Relaxed structures: amorphous SiO2/HfO2 with an oxide layer of 50% Li and 50% Rb

Each slab has the added oxide between SiO2 below and HfO2 above. Learned potentials melted, quenched and relaxed it. DFT then relaxed only its middle, for up to 12 steps.

A slab (Hf24Li4O100Rb4Si24), relaxed in r2SCAN:
156
Lattice="10.5 0 0 0 10.5 0 0 0 28" pbc="T T F"
O 4.387 8.602 5.024
O 2.157 7.042 5.165
O 7.006 9.18 5.19
O 1.742 9.541 5.243
O 4.971 0.527 5.435
O 9.665 8.575 5.452
Si 2.89 8.423 5.6
Si 5.517 9.542 5.741
O 10.315 5.756 5.844
O 5.868 2.868 5.879
O 2.182 4.626 5.904
O 7.888 6.806 5.948
O 10.125 0.453 5.972
O 8.047 4.34 6.049
Si 8.16 8.385 6.023
Si 1.388 6 6.142
Si 0.329 9.527 6.062
O 3.144 2.26 6.187
Si 4.702 1.822 6.346
O 0.4 2.81 6.363
Si 8.85 5.644 6.513
Si 1.938 3.24 6.667
Si 7.188 3.207 6.771
Si 9.874 1.693 6.944
O 8.286 2.009 6.926
O 3.113 8.473 7.217
O 5.635 9.435 7.354
O 8.072 8.752 7.617
O 0.643 9.047 7.6
O 1.496 6.551 7.673
O 4.987 1.571 7.938
O 8.966 5.626 8.136
Si 1.843 8.073 8.141
O 6.578 3.609 8.241
O 1.97 3.516 8.252
O 10.328 1.296 8.429
Si 6.776 9.222 8.481
Si 5.609 2.594 9.07
Li 9.52 9.212 9.177
O 7.446 10.486 9.232
Si 2.684 3.01 9.605
O 5.989 8.383 9.633
O 4.27 3.292 9.668
Si 9.288 5.952 9.671
O 2.056 8.13 9.724
O 2.148 1.467 9.767
O 10.269 7.247 9.833
Si 0.514 1.256 9.899
O 6.429 2.031 10.322
O 10.022 4.725 10.372
O 7.899 6.368 10.37
O 10.487 10.362 10.431
Si 7.139 0.618 10.742
O 2.093 3.934 10.777
Si 0.984 7.653 10.896
O 0.047 2.357 10.971
Si 5.447 8.713 11.207
O 8.627 8.792 11.198
Si 0.531 3.86 11.274
O 5.965 10.249 11.451
O 8.461 0.708 11.607
Si 7.941 7.398 11.643
O 3.984 8.469 11.686
O 1.441 6.409 11.829
Si 9.662 9.932 11.885
Rb 4.612 5.484 12.029
O 0.595 8.754 11.976
O 6.43 7.704 12.102
O 8.868 6.701 12.721
O 0.63 4.209 12.831
Li 2.538 8.683 12.862
Si 1.269 5.665 13.324
O 9.796 10.193 13.467
Rb 3.248 2.772 14.111
O 5.565 3.99 14.051
O 2.657 5.656 14.055
Si 9.065 6.479 14.329
O 0.172 6.136 14.421
O 1.951 8.521 14.666
O 8.143 5.262 14.751
Rb 5.997 9.452 14.823
O 8.894 7.842 15.143
Hf 0.377 9.645 15.106
O 5.012 6.651 15.319
Hf 6.242 5.067 15.423
O 0.982 0.955 15.524
Rb 8.486 2.159 15.849
Hf 3.154 7.157 15.777
Li 0.675 5.438 16.291
O 6.288 0.85 16.808
O 0.203 3.613 16.82
O 6.201 3.694 16.907
O 10.145 9.209 16.881
O 3.307 3.377 17.004
O 3.694 8.578 16.958
Hf 1.603 2.142 17.093
O 2.378 5.94 17.095
O 6.939 8.747 17.139
O 3.267 0.828 17.175
O 7.339 6.075 17.321
Hf 8.609 7.666 17.298
Hf 4.912 2.02 17.555
O 10.047 6.211 17.704
Li 5.414 7.622 17.719
O 8.533 0.654 18.52
Hf 3.316 4.797 18.526
O 4.919 5.953 18.479
Hf 6.776 10.191 18.535
O 0.905 1.18 18.565
Hf 10.203 4.498 18.582
Hf 6.576 4.786 18.631
Hf 3.421 9.785 18.592
Hf 10.224 10.125 18.736
O 8.42 3.791 19.04
O 5.034 0.77 19.056
O 4.957 3.474 19.117
O 1.565 3.774 19.096
O 8.661 8.586 19.108
O 1.582 9.011 19.103
O 5.086 8.773 19.166
O 3.274 4.745 20.768
O 6.776 4.742 20.767
O 10.274 4.744 20.766
O 3.281 9.99 20.763
O 6.775 9.994 20.765
O 10.282 9.995 20.762
O 3.277 2.217 20.953
O 6.772 2.216 20.958
O 10.275 2.219 20.96
O 3.275 7.465 20.963
O 6.779 7.464 20.955
O 10.271 7.468 20.961
Hf 1.526 3.334 21.246
Hf 5.024 3.336 21.248
Hf 8.523 3.334 21.248
Hf 1.524 8.582 21.246
Hf 5.028 8.582 21.247
Hf 8.524 8.584 21.246
Hf 3.277 0.746 22.345
Hf 6.774 0.748 22.349
Hf 10.276 0.747 22.346
Hf 3.272 5.996 22.353
Hf 6.775 5.998 22.35
Hf 10.27 5.996 22.352
O 1.522 4.7 22.722
O 5.022 4.704 22.723
O 8.523 4.704 22.722
O 1.529 9.951 22.717
O 5.029 9.953 22.719
O 8.529 9.957 22.714
O 1.529 1.892 22.77
O 5.023 1.897 22.776
O 8.523 1.897 22.775
O 1.519 7.143 22.776
O 5.028 7.145 22.774
O 8.521 7.148 22.781

A slab (Hf24Li4O100Rb4Si24), relaxed in r2SCAN:
156
Lattice="10.5 0 0 0 10.5 0 0 0 28" pbc="T T F"
O 2.104 0.169 5.131
O 1.002 2.716 5.068
O 2.278 7.878 5.09
O 9.487 4.816 5.185
O 1.642 5.239 5.197
O 3.65 2.209 5.333
O 10.461 9.365 5.392
Si 0.465 4.179 5.61
Si 2.14 1.703 5.683
Si 1.547 9.244 5.672
O 7.857 9.764 5.739
O 6.905 5.936 5.833
O 4.192 6.049 5.775
Si 2.596 6.413 5.795
O 9.032 7.354 5.776
O 5.622 3.816 5.932
Si 8.516 5.862 6.046
O 6.033 1.217 6.105
Si 9.152 8.893 6.204
Si 4.952 2.414 6.281
Si 5.515 5.344 6.448
Si 6.982 0.121 6.807
O 0.287 3.91 7.2
O 2.01 1.713 7.319
O 2.138 6.531 7.35
O 1.738 9.137 7.275
O 8.753 5.523 7.61
O 6.092 9.52 7.637
O 8.085 0.843 7.79
O 4.447 2.524 7.831
O 9.304 9.105 7.839
O 5.449 5.414 8.084
O 3.814 0.083 8.199
Si 2.284 7.912 8.172
Si 9.769 4.477 8.3
Si 3.244 1.565 8.361
O 3.886 8.082 8.421
Si 4.805 9.402 8.608
Si 8.743 10.223 8.868
O 8.994 3.364 9.194
O 0.163 5.357 9.339
O 1.548 7.823 9.558
O 10.008 0.247 9.733
Si 5.337 5.122 9.677
O 2.964 1.972 9.915
O 7.704 9.561 9.947
O 6.738 4.448 10.105
O 5.166 9.727 10.131
O 4.116 4.216 10.232
Li 1.079 2.515 10.432
O 5.185 6.526 10.445
Si 8.149 3.837 10.517
Si 0.112 5.287 10.968
Si 6.49 9.569 11.046
Si 3.864 2.838 11.102
Si 1.709 7.863 11.148
Si 0 0.011 11.276
O 8.988 5.038 11.263
O 5.364 2.255 11.363
O 7.931 2.569 11.487
O 0.91 4.055 11.498
O 1.168 9.339 11.534
O 0.708 6.673 11.65
O 3.231 7.735 11.722
O 0.749 1.291 11.799
Si 4.82 7.173 11.895
O 6.048 8.312 11.986
O 6.685 0.247 12.119
O 9.239 10.039 12.163
Si 6.656 1.859 12.258
O 3.106 2.831 12.48
Li 1.276 2.769 12.679
Li 1.802 0.155 12.944
O 4.902 6.329 13.225
Rb 7.456 5.167 13.54
Si 9.423 9.664 13.74
O 6.781 2.271 13.811
Rb 2.342 5.341 13.751
O 9.136 8.085 13.914
O 0.446 10.13 14.152
O 8.461 0.003 14.747
O 9.976 5.211 14.924
Rb 5.979 8.824 14.877
Hf 9.526 7.061 15.617
Hf 7.583 1.664 15.664
O 9.867 2.117 15.792
Hf 0.304 0.267 16.12
O 5.737 0.894 16.225
Rb 5.159 5.361 16.155
Li 3.861 1.507 16.261
O 7.748 7.196 16.416
O 0.143 8.573 16.403
O 2.188 0.587 16.472
O 7.394 3.48 16.603
Hf 10.365 4.022 16.555
O 1.81 4.006 16.818
O 10.091 6.053 17.337
O 2.493 7.424 17.331
O 7.951 0.609 17.431
O 5.508 7.614 17.761
O 0.154 0.41 18.125
Hf 5.66 0.588 18.225
O 4.047 1.815 18.16
Hf 0.684 7.526 18.218
O 9.581 3.537 18.32
Hf 7.383 7.509 18.373
Hf 2.409 0.516 18.578
Hf 7.721 3.79 18.592
O 4.138 9.749 18.569
Hf 2.579 4.17 18.703
O 4.049 5.469 18.663
Hf 3.796 7.562 18.734
O 9.28 8.494 18.653
Hf 8.925 10.413 18.952
O 7.086 5.65 19.071
O 6.713 2.147 19.203
O 1.417 5.737 19.225
O 1.637 9.098 19.235
O 6.893 9.429 19.167
O 1.712 2.3 19.256
O 2.833 0.463 20.831
O 8.08 0.459 20.819
O 2.836 3.961 20.837
O 8.083 3.966 20.821
O 2.833 7.456 20.83
O 8.081 7.458 20.825
O 0.308 0.461 21.02
O 5.553 0.451 21.019
O 0.309 3.958 21.025
O 5.558 3.954 21.028
O 0.307 7.459 21.019
O 5.556 7.452 21.025
Hf 1.426 2.21 21.319
Hf 6.669 2.203 21.303
Hf 1.427 5.709 21.316
Hf 6.675 5.704 21.313
Hf 1.424 9.209 21.31
Hf 6.67 9.204 21.308
Hf 4.089 0.451 22.416
Hf 9.336 0.458 22.404
Hf 4.092 3.951 22.421
Hf 9.336 3.958 22.407
Hf 4.088 7.45 22.416
Hf 9.339 7.458 22.407
O 2.797 2.203 22.794
O 5.24 2.198 22.838
O 8.044 2.211 22.77
O 10.484 2.207 22.84
O 2.796 5.71 22.793
O 5.24 5.7 22.843
O 8.046 5.71 22.787
O 10.486 5.71 22.834
O 2.797 9.208 22.782
O 5.24 9.201 22.841
O 8.045 9.214 22.777
O 10.486 9.209 22.833

A slab (Hf24Li4O100Rb4Si24), relaxed in r2SCAN:
156
Lattice="10.5 0 0 0 10.5 0 0 0 29" pbc="T T F"
O 3.56 4.599 5.454
O 1.228 3.155 5.657
O 6.222 5.467 5.708
O 5.62 2.829 5.78
O 1.014 5.761 5.807
O 0.452 0.403 6.052
Si 5.069 4.354 6.101
Si 2.032 4.522 6.106
O 8.871 6.285 6.122
O 6.392 0.08 6.165
O 6.923 8.059 6.23
O 0.21 8.219 6.312
Si 7.275 6.494 6.463
Si 0.953 1.858 6.618
Si 10.4 6.647 6.608
Si 6.131 1.59 6.732
Si 7.186 9.444 7.044
Si 10.399 9.663 6.984
O 2.431 1.623 7.228
O 8.786 9.761 7.155
O 7.603 1.926 7.292
O 10.278 2.245 7.672
O 4.848 4.446 7.707
O 2.263 4.556 7.718
O 5.017 1.381 7.886
O 8.531 4.134 8.047
O 7.056 6.276 8.055
Si 8.781 2.547 8.179
O 0.083 6.417 8.218
Si 3.51 1.493 8.42
O 0.661 9.747 8.43
O 6.623 9.384 8.579
Si 3.548 4.322 8.677
Si 7.683 5.137 8.986
O 3.064 0.186 9.229
O 3.448 2.837 9.324
Li 0.479 2.891 9.522
O 8.999 2.185 9.749
Si 1.566 10.191 9.691
Si 10.402 5.891 9.762
O 6.495 4.527 9.898
O 3.87 5.251 9.95
O 8.768 5.749 10.003
Si 6.921 10.169 10.02
O 0.661 4.556 10.125
O 6.43 1.124 10.239
O 8.622 10.108 10.323
O 0.627 0.892 10.355
Si 5.301 5.232 10.744
Si 9.453 0.959 10.787
O 0.164 7.141 10.768
O 1.907 9.046 10.752
O 5.602 6.737 11.131
O 6.308 9.211 11.206
Li 8.942 8.443 11.611
Si 0.989 8.135 11.754
Rb 2.115 3.028 12.103
O 5.218 4.305 12.084
Si 6.312 7.855 12.08
O 9.401 1.352 12.316
O 10.451 9.018 12.545
Rb 8.678 4.852 12.649
O 7.742 7.46 12.599
O 1.952 7.269 12.714
Rb 6.169 1.1 12.918
Li 10.303 0.057 13.401
O 5.285 8.084 13.382
Si 4.861 4.69 13.627
O 0.776 4.917 13.59
O 3.413 5.405 13.554
Si 1.882 6.013 13.716
O 5.969 5.726 14.264
O 4.985 3.305 14.424
Si 5.615 7.25 14.724
O 1.462 9.908 15.245
O 1.738 6.743 15.29
O 2.798 1.821 15.538
O 4.316 7.008 15.788
O 6.428 8.16 15.789
Rb 0.314 3.535 15.943
O 4.09 10.051 15.931
Si 2.631 0.286 15.973
O 3.066 4.665 16.018
Hf 4.312 3.071 16.307
Si 2.936 6.239 16.332
Li 8.205 8.305 16.535
Hf 0.707 8.478 16.523
O 9.649 9.672 16.863
O 9.82 7.01 16.951
Hf 4.807 8.681 17.116
O 5.568 4.438 17.169
O 2.69 8.109 17.193
O 5.516 1.752 17.276
O 2.156 0.289 17.571
O 2.543 5.968 17.963
O 9.562 1.637 18.071
O 5.991 6.944 18.163
O 3.2 3.008 18.261
O 6.147 9.737 18.304
O 9.504 4.657 18.451
O 0.608 8.445 18.732
Hf 9.593 10.201 18.769
Hf 6.123 4.945 18.874
Hf 9.607 6.621 18.885
Hf 6.103 1.245 19.006
O 8.448 8.421 19.054
Hf 2.365 1.389 19.181
Hf 2.399 7.652 19.224
O 7.173 3.159 19.253
Hf 2.421 4.469 19.332
O 4.219 8.375 19.292
Hf 9.306 2.966 19.401
O 1.001 3.077 19.591
Hf 6.511 8.138 19.555
O 7.913 0.507 19.805
O 4.246 0.816 19.792
O 4.299 5.225 19.84
O 0.969 5.986 19.827
O 7.718 6.047 19.809
O 0.738 0.364 19.858
O 2.545 1.892 21.427
O 6.048 1.896 21.424
O 9.539 1.899 21.428
O 2.561 7.141 21.42
O 6.054 7.145 21.42
O 9.547 7.146 21.426
O 2.553 4.614 21.619
O 6.053 4.617 21.622
O 9.553 4.62 21.629
O 2.55 9.866 21.616
O 6.054 9.869 21.614
O 9.552 9.868 21.618
Hf 0.801 0.482 21.909
Hf 4.301 0.483 21.904
Hf 7.801 0.488 21.907
Hf 0.806 5.73 21.909
Hf 4.305 5.732 21.906
Hf 7.802 5.736 21.912
Hf 2.551 3.146 23.012
Hf 6.05 3.146 23.012
Hf 9.549 3.147 23.016
Hf 2.555 8.394 23.004
Hf 6.054 8.398 23.004
Hf 9.553 8.399 23.009
O 0.795 1.85 23.382
O 4.3 1.852 23.379
O 7.794 1.854 23.384
O 0.805 4.292 23.442
O 4.299 4.296 23.437
O 7.8 4.297 23.441
O 0.81 7.1 23.376
O 4.309 7.103 23.377
O 7.799 7.105 23.384
O 0.803 9.541 23.435
O 4.303 9.545 23.429
O 7.805 9.548 23.432

A slab (Hf24Li4O100Rb4Si24), relaxed in r2SCAN:
156
Lattice="10.5 0 0 0 10.5 0 0 0 28" pbc="T T F"
O 8.038 7.598 5.207
O 9.515 9.741 5.23
O 1.297 8.131 5.293
O 1.614 5.299 5.41
O 1.598 0.231 5.457
O 8.597 4.931 5.593
O 2.584 2.646 5.707
O 6.602 9.758 5.686
Si 8.099 9.102 5.837
Si 0.568 9.525 5.79
Si 1.216 6.733 6.133
O 4.185 0.449 6.168
O 0.085 3.268 6.205
Si 1.607 3.85 6.215
Si 8.619 6.443 6.171
Si 2.69 1.112 6.29
O 10.165 6.702 6.573
Si 9.147 3.828 6.668
O 7.977 2.748 6.834
Si 5.559 10.349 6.826
O 8.351 9.051 7.449
O 0.426 9.484 7.416
O 7.773 6.522 7.544
O 2.138 6.81 7.468
O 6.371 1.012 7.573
O 2.039 4.202 7.733
O 2.243 1.185 7.859
O 9.152 0.88 8.034
Si 7.746 1.691 8.03
O 5.19 9.317 8.058
O 9.245 4.48 8.177
Si 9.56 9.828 8.204
Si 2.451 5.575 8.481
Si 8.066 5.465 8.724
O 4.051 5.562 8.726
O 6.657 4.666 8.803
Si 2.401 1.035 9.443
O 7.655 2.271 9.525
Si 5.32 5.053 9.646
Si 4.849 9.536 9.648
O 3.732 0.224 9.679
O 9.605 9.274 9.749
O 1.609 5.649 9.864
O 0.976 0.484 10.049
O 8.394 6.26 10.074
O 2.481 2.444 10.261
O 4.082 8.215 10.322
O 4.786 3.715 10.354
Li 7.713 9.078 10.505
O 6.131 9.899 10.479
O 5.885 6.046 10.826
Si 10.285 10.258 10.882
Si 8.141 2.07 11.045
O 9.086 0.766 11.2
Si 3.6 3.12 11.247
Li 0.72 2.49 11.395
O 9.204 3.278 11.436
Si 7.386 6.503 11.368
Si 1.71 5.566 11.475
Si 3.436 8.222 11.827
O 2.713 4.344 11.913
O 2.68 9.659 11.853
O 6.899 1.901 11.988
O 2.342 6.967 12.01
O 7.453 7.96 11.953
O 0.247 5.25 12.152
O 4.256 2.109 12.26
Li 6.009 9.216 12.288
O 0.262 9.655 12.302
O 8.008 5.444 12.447
Si 9.31 4.481 12.562
O 1.384 1.514 12.806
Si 1.68 10.425 12.859
Si 5.653 1.698 13.034
O 4.45 8.213 13.072
O 5.544 0.179 13.576
O 5.953 2.801 14.148
O 9.282 3.957 14.051
O 2.249 10.24 14.353
Rb 0.591 7.306 14.481
Rb 3.881 5.49 14.563
Rb 8.175 9.783 14.927
Hf 1.661 1.799 15.035
Hf 4.335 9.3 14.98
O 10.074 1.237 15.131
O 3.393 2.718 15.051
Rb 7.457 6.005 15.329
O 2.995 8.04 15.632
Hf 9.193 2.852 15.805
O 5.765 8.269 15.906
Hf 5.146 2.433 15.971
O 0.733 3.296 15.993
O 4.548 0.43 16.25
O 7.295 1.762 16.283
O 5.577 4.346 16.515
O 1.928 5.726 16.493
O 1.961 0.942 16.836
O 9.342 4.731 17.006
O 0.462 8.201 16.964
O 8.008 7.886 17.4
Hf 2.425 7.497 17.479
Hf 0.737 4.631 17.602
O 9.325 2.215 17.783
Hf 5.901 8.024 17.889
O 4.3 2.478 17.955
O 4.154 6.4 17.968
O 4.042 9.046 17.99
Hf 3.527 0.508 18.094
Hf 0.459 1.086 18.182
Hf 7.648 1.191 18.189
Hf 9.631 8.256 18.346
O 9.369 10.231 18.273
Hf 5.013 4.629 18.351
Li 8.043 4.583 18.433
O 6.574 9.934 18.606
O 1.292 2.883 18.694
O 6.803 2.948 18.737
O 6.538 6.084 18.664
O 1.021 6.395 18.741
O 1.663 10.007 18.765
O 2.925 1.094 20.308
O 8.175 1.093 20.312
O 2.923 4.594 20.31
O 8.175 4.593 20.314
O 2.925 8.094 20.307
O 8.177 8.092 20.313
O 0.397 1.093 20.501
O 5.647 1.094 20.505
O 0.395 4.594 20.505
O 5.645 4.591 20.504
O 0.396 8.094 20.504
O 5.649 8.092 20.504
Hf 1.511 2.845 20.792
Hf 6.763 2.844 20.797
Hf 1.51 6.345 20.791
Hf 6.762 6.342 20.795
Hf 1.512 9.844 20.789
Hf 6.763 9.843 20.794
Hf 4.175 1.092 21.894
Hf 9.428 1.092 21.896
Hf 4.174 4.591 21.895
Hf 9.425 4.593 21.898
Hf 4.176 8.092 21.892
Hf 9.426 8.093 21.897
O 0.073 2.842 22.318
O 2.88 2.845 22.267
O 5.322 2.842 22.322
O 8.132 2.845 22.272
O 0.072 6.344 22.319
O 2.879 6.348 22.265
O 5.32 6.341 22.317
O 8.13 6.345 22.271
O 0.074 9.844 22.317
O 2.881 9.847 22.264
O 5.322 9.842 22.317
O 8.131 9.846 22.27

A slab (Hf24Li4O100Rb4Si24), relaxed in r2SCAN:
156
Lattice="10.5 0 0 0 10.5 0 0 0 29" pbc="T T F"
O 3.55 8.438 5.489
O 6.117 7.909 5.551
O 8.722 7.001 5.722
O 0.806 8.001 5.684
O 2.307 5.9 5.93
O 5.354 0.035 6.148
Si 2.321 7.546 6.111
O 6.654 5.325 6.191
Si 4.986 8.916 6.176
Si 7.18 6.887 6.281
O 6.625 2.439 6.553
Si 10.06 7.42 6.588
O 7.717 10.283 7.017
Si 6.469 0.862 7.073
O 0.992 3.598 7.124
Si 6.401 3.985 7.134
Si 1.484 5.181 7.179
O 0.138 6.085 7.348
O 9.618 8.591 7.639
O 4.889 4.062 7.704
O 2.421 7.739 7.726
O 7.299 7.582 7.767
O 4.834 8.659 7.782
Si 8.091 9.01 8.004
O 7.447 4.266 8.333
O 2.571 5.163 8.405
Si 1.266 2.675 8.459
O 0.709 1.144 8.572
Si 3.432 8.661 8.576
O 2.777 10.134 8.569
O 6.251 1.048 8.698
O 2.889 2.609 8.65
Si 3.678 4.028 8.77
Si 1.502 0.067 9.463
O 8.44 2.032 9.462
O 7.985 9.677 9.461
Si 8.075 3.619 9.703
Si 7.473 0.726 9.819
O 0.843 3.269 9.916
O 3.747 8.133 10.047
O 9.35 4.484 10.105
Rb 6.179 6.416 10.074
O 0.649 9.295 10.064
O 4.084 4.369 10.262
O 2.137 0.738 10.798
O 6.995 3.882 10.929
Rb 4.712 1.924 10.976
Si 10.396 3.671 11.246
O 7.119 0.74 11.333
Si 3.588 8.244 11.646
Si 0.605 8.847 11.649
Li 2.768 4.542 11.697
O 0.577 5.072 11.942
O 10.069 7.653 12.006
O 2.043 8.208 12.065
Si 1.447 1.052 12.239
O 9.04 3.23 12.201
O 4.385 6.965 12.17
O 4.263 9.617 12.162
O 0.828 2.506 12.253
Li 8.175 1.594 12.522
Si 7.59 4.21 12.476
O 0.414 10.265 12.479
O 8.582 5.587 12.715
Si 10.104 6.14 12.695
O 6.256 5.299 12.903
O 2.689 0.931 13.312
Si 4.78 5.822 13.255
Si 4.061 0.056 13.476
O 3.721 4.644 13.457
O 5.4 0.966 13.573
O 7.058 3.013 13.61
O 0.023 6.347 14.264
Si 6.032 2.148 14.546
O 4.648 6.549 14.739
O 4.054 9.701 14.811
Rb 7.648 6.7 15.037
O 4.734 2.836 15.168
O 1.989 7.758 15.351
Li 5.91 10.1 15.418
Si 1.075 6.448 15.509
O 6.811 1.318 15.726
Hf 4.083 4.622 15.683
O 1.979 5.079 15.67
Hf 3.877 8.092 16.041
Rb 1.959 1.266 16.315
O 5.93 8.459 16.352
O 5.902 4.964 16.466
O 0.355 6.394 16.997
O 3.324 3.67 17.415
O 3.456 6.52 17.406
O 3.23 9.431 17.461
O 0.57 3.218 17.643
O 8.369 10.072 17.642
O 8.335 3.14 17.674
Hf 7.223 1.367 17.78
Hf 1.567 4.828 17.818
O 7.864 6.645 17.859
Hf 6.928 4.64 18.106
Hf 6.94 8.579 18.056
Li 1.722 8.303 18.173
O 5.871 2.744 18.377
O 5.853 10.465 18.362
O 0.064 8.38 18.985
O 0.184 1.218 19.24
Hf 9.746 3.063 19.172
Hf 4.14 3.216 19.204
Hf 9.446 6.676 19.211
O 5.379 8.128 19.211
Hf 4.083 9.936 19.18
O 5.375 5.031 19.332
O 0.16 5.056 19.321
Hf 4.101 6.6 19.314
Hf 9.593 10.116 19.321
O 3.363 1.341 19.545
O 8.15 1.348 19.668
O 8.197 4.831 19.747
O 2.802 4.865 19.66
O 2.869 8.274 19.766
O 8.14 8.4 19.779
O 4.077 3.104 21.372
O 9.326 3.101 21.371
O 4.078 6.593 21.371
O 9.326 6.598 21.37
O 4.08 10.094 21.366
O 9.333 10.096 21.37
O 1.547 3.096 21.562
O 6.798 3.098 21.565
O 1.548 6.595 21.562
O 6.799 6.596 21.567
O 1.553 10.097 21.569
O 6.803 10.095 21.559
Hf 7.916 1.348 21.847
Hf 2.667 8.345 21.849
Hf 2.664 1.348 21.852
Hf 2.667 4.847 21.853
Hf 7.916 4.847 21.853
Hf 7.919 8.346 21.853
Hf 0.078 3.097 22.956
Hf 5.329 3.096 22.958
Hf 0.081 6.596 22.956
Hf 5.33 6.594 22.959
Hf 0.08 10.095 22.958
Hf 5.332 10.094 22.951
O 4.033 1.349 23.322
O 9.28 1.35 23.324
O 4.034 4.854 23.332
O 9.285 4.854 23.329
O 4.037 8.347 23.321
O 9.287 8.348 23.328
O 1.223 1.348 23.38
O 6.474 1.343 23.372
O 1.228 4.844 23.379
O 6.478 4.843 23.383
O 1.229 8.344 23.379
O 6.479 8.348 23.379

A slab (Hf24Li4O100Rb4Si24), relaxed in r2SCAN:
156
Lattice="10.5 0 0 0 10.5 0 0 0 28" pbc="T T F"
O 10.174 3.996 5.122
O 0.719 6.55 5.19
O 10.313 9.225 5.283
O 7.575 3.194 5.424
O 9.475 1.37 5.514
O 2.319 4.42 5.501
O 6.128 1.006 5.6
Si 9.132 2.937 5.831
O 4.923 3.544 5.775
Si 0.816 5 5.755
Si 0.765 8.012 5.894
O 4.152 6.164 6.043
O 2.261 8.677 5.954
Si 6.217 2.586 6.101
Si 10.264 0.127 6.167
O 5.412 8.695 6.177
Si 3.755 4.588 6.274
O 3.888 0.28 6.354
O 1.303 0.606 6.383
Si 5.433 10.312 6.495
Si 2.505 10.096 6.756
Si 4.936 7.294 6.92
O 9.269 3.171 7.435
O 0.504 5.069 7.353
O 6.242 6.45 7.367
O 0.287 7.834 7.438
O 9.679 10.195 7.63
O 6.409 2.52 7.727
O 3.454 4.271 7.837
O 8.171 8.088 7.788
O 6.099 10.469 7.978
Si 9.75 4.507 8.22
O 4.032 7.667 8.224
Si 9.619 8.668 8.188
O 8.523 5.543 8.346
O 2.544 9.824 8.348
Si 7.463 6.754 8.36
Si 6.594 1.3 8.788
Rb 2.847 2.019 8.886
Li 2.836 5.576 8.88
Si 3.252 8.636 9.223
O 8.011 1.301 9.519
O 10.311 4.208 9.734
O 9.886 8.76 9.764
O 5.435 1.545 9.904
O 6.979 7.011 9.893
O 2.352 7.473 9.952
O 4.199 9.44 10.192
O 3.026 5.149 11.027
Si 8.288 1.377 11.13
O 1.653 2.965 11.165
Si 0.096 3.538 11.203
Si 9.518 9.038 11.33
O 9.541 2.344 11.397
Si 2.859 6.746 11.357
Si 5.378 1.657 11.531
Si 7.032 7.352 11.537
O 8.675 10.398 11.57
O 4.279 2.872 11.776
O 4.246 7.379 11.81
O 8.616 7.812 11.825
O 6.18 8.745 11.838
Si 4.569 9.188 11.781
O 6.963 1.969 11.894
Si 2.921 3.739 11.889
O 0.388 9.267 12.144
O 4.897 0.319 12.229
O 1.7 7.043 12.411
O 0.043 4.455 12.536
O 6.702 6.187 12.544
O 3.029 9.371 12.505
Si 1.657 8.616 12.922
O 2.484 4.029 13.417
Li 5.123 6.566 13.459
Si 0.907 4.362 13.99
Rb 7.593 3.599 14.286
Rb 2.701 1.11 14.426
O 1.529 8.646 14.492
O 0.945 5.781 14.703
Rb 8.617 6.923 14.686
O 0.427 3.151 14.908
O 5.042 2.91 15.015
Li 4.071 4.465 15.015
O 4.028 6.387 15.014
Hf 2.237 7.078 15.637
O 6.756 5.204 16.468
O 6.377 0.924 16.785
O 1.109 1.006 16.784
O 9.095 1.135 16.809
O 9.389 4.553 16.82
O 3.704 8.231 16.822
O 6.285 8.177 16.763
O 8.971 8.518 16.797
O 3.842 0.974 16.885
Hf 5.141 2.62 16.9
Hf 10.329 2.774 16.975
O 4.176 4.541 16.974
O 1.07 8.239 16.995
Hf 5.286 6.395 17.083
Hf 5.236 9.835 17.316
Hf 10.38 9.889 17.312
O 1.816 5.986 17.371
Li 10.386 6.224 17.422
O 1.461 3.109 18.134
O 6.739 3.019 18.182
Hf 7.903 4.775 18.208
Hf 2.466 1.177 18.354
Hf 7.764 1.192 18.352
Hf 2.822 4.612 18.424
Hf 7.806 8.129 18.362
Hf 2.51 8.246 18.452
O 6.601 6.415 18.642
O 6.627 9.869 18.732
O 3.903 2.781 18.83
O 9.211 2.822 18.803
O 9.156 6.453 18.827
O 1.367 9.955 18.781
O 3.882 6.459 18.852
O 3.88 9.841 18.863
O 9.153 9.966 18.9
O 2.744 1.163 20.506
O 7.994 1.165 20.511
O 2.735 4.649 20.509
O 7.985 4.649 20.511
O 2.742 8.152 20.508
O 7.994 8.152 20.509
O 0.018 1.154 20.701
O 5.269 1.158 20.704
O 0.012 4.651 20.706
O 5.261 4.657 20.71
O 0.018 8.149 20.698
O 5.264 8.153 20.705
Hf 4.148 2.905 20.996
Hf 9.395 2.901 20.997
Hf 4.148 6.404 20.996
Hf 9.4 6.4 20.994
Hf 4.154 9.907 20.993
Hf 9.405 9.901 20.991
Hf 1.485 1.154 22.089
Hf 6.736 1.157 22.093
Hf 1.48 4.649 22.093
Hf 6.732 4.654 22.097
Hf 1.484 8.149 22.089
Hf 6.734 8.154 22.091
O 0.33 2.901 22.523
O 2.772 2.903 22.467
O 5.581 2.905 22.525
O 8.022 2.905 22.472
O 0.333 6.402 22.521
O 2.772 6.402 22.464
O 5.583 6.409 22.526
O 8.024 6.402 22.462
O 0.337 9.899 22.516
O 2.776 9.906 22.457
O 5.588 9.905 22.519
O 8.027 9.906 22.458
